Relaxed structures: Fm-3m ThO2(111) on Fm-3m BaF2(111)

4 cells of ThO2(111) on 3 of BaF2(111), with [1-10] along [1-21]; the film is strained by −4.6% and −4.6% in the plane and +5.7% along its normal. The learned potential PET-MAD placed the film on the substrate, for up to three pairs of terminations. DFT then relaxed up to 6 Å on each side of the interface, with the rest of the substrate held and the rest of the film rigid, and the same atoms of each slab alone.

The interface (18 Ba, 36 F, 48 O and 24 Th atoms), relaxed in r2SCAN+rVV10:
126
Lattice="0 7.5386 0 -6.5286 -3.7693 0 0 0 53.76" pbc="T T F"
F -4.352 -0.002 6.715
F -2.176 3.768 6.715
F 0 7.537 6.715
Ba -2.179 1.251 7.54
Ba -4.355 5.02 7.54
Ba -0.003 5.02 7.54
F -4.353 2.509 8.448
F -0.001 2.509 8.448
F -2.177 6.278 8.448
F -4.352 -2.511 10.185
F -6.528 1.258 10.185
F -2.175 1.258 10.185
Ba -2.181 -1.257 11.094
Ba -4.357 2.512 11.094
Ba -0.004 2.512 11.094
F -4.352 0 11.995
F 0 0 11.995
F -2.176 3.769 11.995
F -2.176 -1.256 13.772
F -4.352 2.513 13.772
F 0 2.513 13.772
Ba -4.352 0 14.661
Ba 0 0 14.661
Ba -2.176 3.769 14.661
F -4.352 -2.513 15.549
F -2.176 1.256 15.549
F 0 5.026 15.549
F -4.352 0 17.326
F 0 0 17.326
F -2.176 3.769 17.326
Ba -4.352 -2.513 18.214
Ba -2.176 1.256 18.214
Ba 0 5.026 18.214
F -2.176 -1.256 19.103
F -4.352 2.513 19.103
F 0 2.513 19.103
F -4.352 -2.513 20.88
F -2.176 1.256 20.88
F 0 5.026 20.88
Ba -4.354 2.51 21.734
Ba -6.502 -1.262 21.798
Ba -2.196 -1.25 21.812
F -4.354 0.02 22.71
F -0.047 0.004 22.719
F -2.129 3.756 22.666
F -4.434 2.508 24.277
F -2.312 -1.309 24.536
F -6.302 -1.274 24.559
Ba -2.064 3.707 25.315
Ba -4.352 0.252 25.45
Ba -0.013 7.484 25.379
F -2.101 1.259 25.839
F -0.143 5.1 26.397
F -4.166 3.426 26.694
O -1.487 -0.422 28.239
O -1.501 3.295 28.174
O -4.832 -2.167 28.277
O -4.694 1.296 28.274
Th -3.694 3.321 29.033
Th -0.39 5.192 29.021
Th -0.422 1.462 29.216
Th -3.654 -0.455 29.278
O -5.829 3.299 29.956
O -2.554 5.153 29.988
O -5.895 -0.409 30.087
O -2.588 1.489 30.062
O -0.402 1.424 31.64
O -3.662 -0.454 31.654
O -3.685 3.335 31.672
O -0.413 5.233 31.669
Th -5.857 -0.433 32.54
Th -2.587 1.453 32.545
Th -5.844 3.319 32.528
Th -2.576 5.198 32.532
O -4.764 -2.318 33.413
O -1.502 -0.434 33.417
O -4.755 1.433 33.418
O -1.491 3.319 33.418
O -5.848 -0.442 35.042
O -2.584 1.443 35.042
O -5.848 3.327 35.042
O -2.584 5.212 35.042
Th -4.76 -2.327 35.93
Th -1.495 -0.442 35.93
Th -4.76 1.443 35.93
Th -1.495 3.327 35.93
O -3.672 -0.441 36.815
O -0.408 1.444 36.815
O -3.672 3.329 36.815
O -0.408 5.213 36.815
O -4.76 -2.327 38.453
O -1.496 -0.442 38.453
O -4.76 1.443 38.453
O -1.496 3.327 38.453
Th -3.672 -0.442 39.341
Th -0.407 1.443 39.341
Th -3.672 3.327 39.341
Th -0.407 5.212 39.341
O -5.849 -0.441 40.226
O -2.584 1.444 40.226
O -5.849 3.329 40.226
O -2.584 5.213 40.226
O -3.672 -0.442 41.864
O -0.407 1.443 41.864
O -3.672 3.327 41.864
O -0.407 5.212 41.864
Th -5.848 -0.442 42.761
Th -2.583 1.442 42.761
Th -5.848 3.327 42.761
Th -2.583 5.211 42.761
O -4.759 -2.326 43.654
O -1.495 -0.441 43.654
O -4.759 1.443 43.654
O -1.495 3.328 43.654
O -5.843 -0.437 45.203
O -2.579 1.447 45.203
O -5.843 3.332 45.203
O -2.579 5.216 45.203
Th -4.755 -2.323 46.116
Th -1.491 -0.438 46.116
Th -4.755 1.447 46.116
Th -1.491 3.331 46.116
O -3.672 -0.438 46.988
O -0.407 1.447 46.988
O -3.672 3.332 46.988
O -0.407 5.216 46.988

The strained slab of Fm-3m ThO2(111) alone (48 O and 24 Th atoms), relaxed in r2SCAN+rVV10:
72
Lattice="0 7.5386 0 -6.5286 -3.7693 0 0 0 32" pbc="T T F"
O -4.753 -2.322 6.676
O -1.489 -0.438 6.676
O -4.753 1.447 6.676
O -1.489 3.332 6.676
Th -3.665 -0.437 7.542
Th -0.401 1.447 7.542
Th -3.665 3.332 7.542
Th -0.401 5.216 7.542
O -5.841 -0.438 8.428
O -2.577 1.447 8.428
O -5.841 3.332 8.429
O -2.577 5.217 8.429
O -3.664 -0.437 10.022
O -0.4 1.448 10.022
O -3.664 3.333 10.022
O -0.4 5.217 10.022
Th -5.84 -0.437 10.905
Th -2.576 1.448 10.905
Th -5.84 3.333 10.905
Th -2.576 5.217 10.905
O -4.752 -2.321 11.788
O -1.488 -0.437 11.788
O -4.752 1.448 11.788
O -1.488 3.332 11.788
O -5.839 -0.436 13.411
O -2.575 1.449 13.411
O -5.839 3.333 13.411
O -2.575 5.218 13.411
Th -4.751 -2.321 14.299
Th -1.487 -0.436 14.299
Th -4.751 1.449 14.299
Th -1.487 3.333 14.299
O -3.664 -0.435 15.184
O -0.4 1.45 15.184
O -3.664 3.334 15.184
O -0.4 5.219 15.184
O -4.751 -2.321 16.822
O -1.487 -0.436 16.822
O -4.751 1.449 16.822
O -1.487 3.333 16.822
Th -3.663 -0.436 17.709
Th -0.399 1.448 17.709
Th -3.663 3.333 17.709
Th -0.399 5.218 17.709
O -5.84 -0.435 18.595
O -2.576 1.45 18.595
O -5.84 3.334 18.595
O -2.576 5.219 18.595
O -3.663 -0.436 20.232
O -0.399 1.449 20.232
O -3.663 3.333 20.232
O -0.399 5.218 20.232
Th -5.839 -0.437 21.129
Th -2.575 1.448 21.129
Th -5.839 3.333 21.129
Th -2.575 5.217 21.129
O -4.75 -2.32 22.023
O -1.486 -0.435 22.023
O -4.75 1.449 22.023
O -1.486 3.334 22.023
O -5.835 -0.432 23.572
O -2.571 1.453 23.572
O -5.835 3.338 23.572
O -2.571 5.222 23.572
Th -4.746 -2.317 24.484
Th -1.482 -0.432 24.484
Th -4.746 1.453 24.484
Th -1.482 3.337 24.484
O -3.663 -0.432 25.356
O -0.399 1.453 25.356
O -3.663 3.338 25.356
O -0.399 5.222 25.356
